Relaxed structures: R-3m KPrS2(0001) on P63/mmc MoSe2(0001)

4 cells of KPrS2(0001) on 7 of MoSe2(0001), with [11-20] along [5-4-10]; the film is strained by +4.1% and +4.1% in the plane and −3.7% along its normal. The learned potential PET-MAD placed the film on the substrate, for up to three pairs of terminations. DFT then relaxed up to 6 Å on each side of the interface, with the rest of the substrate held and the rest of the film rigid, and the same atoms of each slab alone.

The interface (12 K, 28 Mo, 12 Pr, 24 S and 56 Se atoms), relaxed in r2SCAN+rVV10:
132
Lattice="-1.655 8.5995 0 -6.6199 -5.733 0 0 0 60.48" pbc="T T F"
Se -6.615 -1.911 7.042
Se -3.305 -1.911 7.042
Se -4.96 0.955 7.042
Se -1.65 0.955 7.042
Se -6.615 3.822 7.042
Se -3.305 3.822 7.042
Se -1.65 6.688 7.042
Mo -6.617 -3.823 8.696
Mo -4.962 -0.956 8.696
Mo -1.652 -0.956 8.696
Mo -6.617 1.91 8.696
Mo -3.307 1.91 8.696
Mo -4.962 4.777 8.696
Mo -1.652 4.777 8.696
Se -6.617 -1.912 10.345
Se -3.307 -1.912 10.345
Se -4.962 0.954 10.345
Se -1.653 0.954 10.345
Se -6.617 3.821 10.345
Se -3.308 3.821 10.345
Se -1.653 6.687 10.345
Se -6.62 -3.822 13.63
Se -4.965 -0.955 13.63
Se -1.655 -0.956 13.63
Se -6.62 1.911 13.63
Se -3.31 1.911 13.63
Se -4.965 4.777 13.63
Se -1.655 4.777 13.63
Mo -6.62 -1.911 15.29
Mo -3.31 -1.911 15.29
Mo -4.965 0.956 15.29
Mo -1.655 0.955 15.29
Mo -6.62 3.822 15.29
Mo -3.31 3.822 15.29
Mo -1.655 6.689 15.29
Se -6.62 -3.822 16.949
Se -4.965 -0.955 16.949
Se -1.655 -0.956 16.949
Se -6.62 1.911 16.949
Se -3.31 1.911 16.949
Se -4.965 4.777 16.949
Se -1.655 4.777 16.949
Se -6.62 -1.911 20.193
Se -3.31 -1.911 20.193
Se -4.965 0.956 20.193
Se -1.655 0.955 20.193
Se -6.62 3.822 20.193
Se -3.31 3.822 20.193
Se -1.655 6.689 20.193
Mo -6.62 -3.822 21.852
Mo -4.965 -0.955 21.852
Mo -1.655 -0.956 21.852
Mo -6.62 1.911 21.852
Mo -3.31 1.911 21.852
Mo -4.965 4.777 21.852
Mo -1.655 4.777 21.852
Se -6.62 -1.911 23.512
Se -3.31 -1.911 23.512
Se -4.965 0.956 23.512
Se -1.655 0.955 23.512
Se -6.62 3.822 23.512
Se -3.31 3.822 23.512
Se -1.655 6.689 23.512
Se -6.617 -3.818 26.748
Se -4.956 -0.949 26.747
Se -1.642 -0.948 26.748
Se -6.614 1.915 26.744
Se -3.301 1.917 26.746
Se -4.959 4.775 26.746
Se -1.646 4.781 26.752
Mo -6.609 -1.911 28.405
Mo -3.295 -1.909 28.397
Mo -4.957 0.97 28.403
Mo -1.653 0.963 28.411
Mo -6.621 3.819 28.404
Mo -3.302 3.818 28.407
Mo -1.643 6.695 28.407
Se -4.94 -0.942 30.04
Se -4.971 4.776 30.044
Se -6.614 -3.823 30.065
Se -1.645 -0.949 30.062
Se -6.612 1.915 30.07
Se -3.305 1.917 30.073
Se -1.644 4.782 30.059
K -6.183 -1.719 32.981
K -3.607 5.53 32.978
S -3.653 -1.202 34.689
S -1.156 5.968 34.708
S -6.933 -3.998 34.788
S -4.433 3.191 34.765
Pr -1.138 -0.65 36.14
Pr -5.269 0.789 36.121
Pr -4.462 -3.569 36.232
Pr -1.983 3.597 36.245
S -6.096 -1.601 37.678
S -2.814 1.201 37.663
S -6.947 2.635 37.657
S -3.62 5.561 37.685
K -6.938 -4.023 39.71
K -3.628 -1.157 39.71
K -7.765 0.277 39.71
K -4.455 3.143 39.71
S -4.455 -3.546 41.758
S -1.145 -0.679 41.758
S -5.282 0.754 41.758
S -1.972 3.62 41.758
Pr -6.109 -1.633 43.222
Pr -2.799 1.233 43.222
Pr -6.936 2.666 43.222
Pr -3.626 5.533 43.222
S -6.936 -4.023 44.689
S -3.626 -1.156 44.689
S -7.764 0.277 44.689
S -4.454 3.143 44.689
K -4.455 -3.545 46.736
K -1.145 -0.679 46.736
K -5.283 0.754 46.736
K -1.973 3.621 46.736
S -6.122 -1.667 48.758
S -2.788 1.266 48.767
S -6.925 2.7 48.767
S -3.64 5.499 48.758
Pr -3.617 -1.132 50.196
Pr -7.754 0.302 50.196
Pr -6.943 -4.048 50.308
Pr -4.461 3.118 50.308
S -1.157 -0.71 51.695
S -5.294 0.723 51.695
S -4.437 -3.495 51.783
S -1.954 3.672 51.783
K -6.093 -1.593 53.477
K -3.611 5.573 53.477

The strained slab of R-3m KPrS2(0001) alone (12 K, 12 Pr and 24 S atoms), relaxed in r2SCAN+rVV10:
48
Lattice="-1.655 8.5995 0 -6.6199 -5.733 0 0 0 33.6" pbc="T T F"
K -6.116 -1.676 6.563
K -3.634 5.489 6.563
S -3.634 -1.198 8.241
S -1.152 5.968 8.241
S -6.912 -3.974 8.338
S -4.43 3.192 8.338
Pr -1.123 -0.638 9.703
Pr -5.26 0.794 9.703
Pr -4.453 -3.564 9.817
Pr -1.971 3.604 9.818
S -6.086 -1.587 11.244
S -2.802 1.205 11.221
S -6.939 2.638 11.222
S -3.604 5.579 11.244
K -6.929 -4.014 13.286
K -3.619 -1.147 13.286
K -7.757 0.286 13.286
K -4.447 3.153 13.286
S -4.446 -3.536 15.334
S -1.137 -0.67 15.334
S -5.274 0.764 15.334
S -1.964 3.63 15.334
Pr -6.1 -1.624 16.797
Pr -2.791 1.243 16.797
Pr -6.928 2.676 16.797
Pr -3.618 5.542 16.797
S -6.928 -4.013 18.265
S -3.618 -1.147 18.265
S -7.756 0.287 18.265
S -4.446 3.153 18.265
K -4.447 -3.536 20.312
K -1.137 -0.669 20.312
K -5.274 0.764 20.312
K -1.964 3.63 20.312
S -6.114 -1.657 22.334
S -2.779 1.276 22.343
S -6.917 2.709 22.343
S -3.631 5.509 22.334
Pr -3.608 -1.122 23.771
Pr -7.746 0.311 23.771
Pr -6.935 -4.039 23.884
Pr -4.453 3.127 23.884
S -1.149 -0.701 25.271
S -5.286 0.733 25.271
S -4.428 -3.485 25.358
S -1.946 3.681 25.358
K -6.085 -1.584 27.053
K -3.603 5.582 27.053
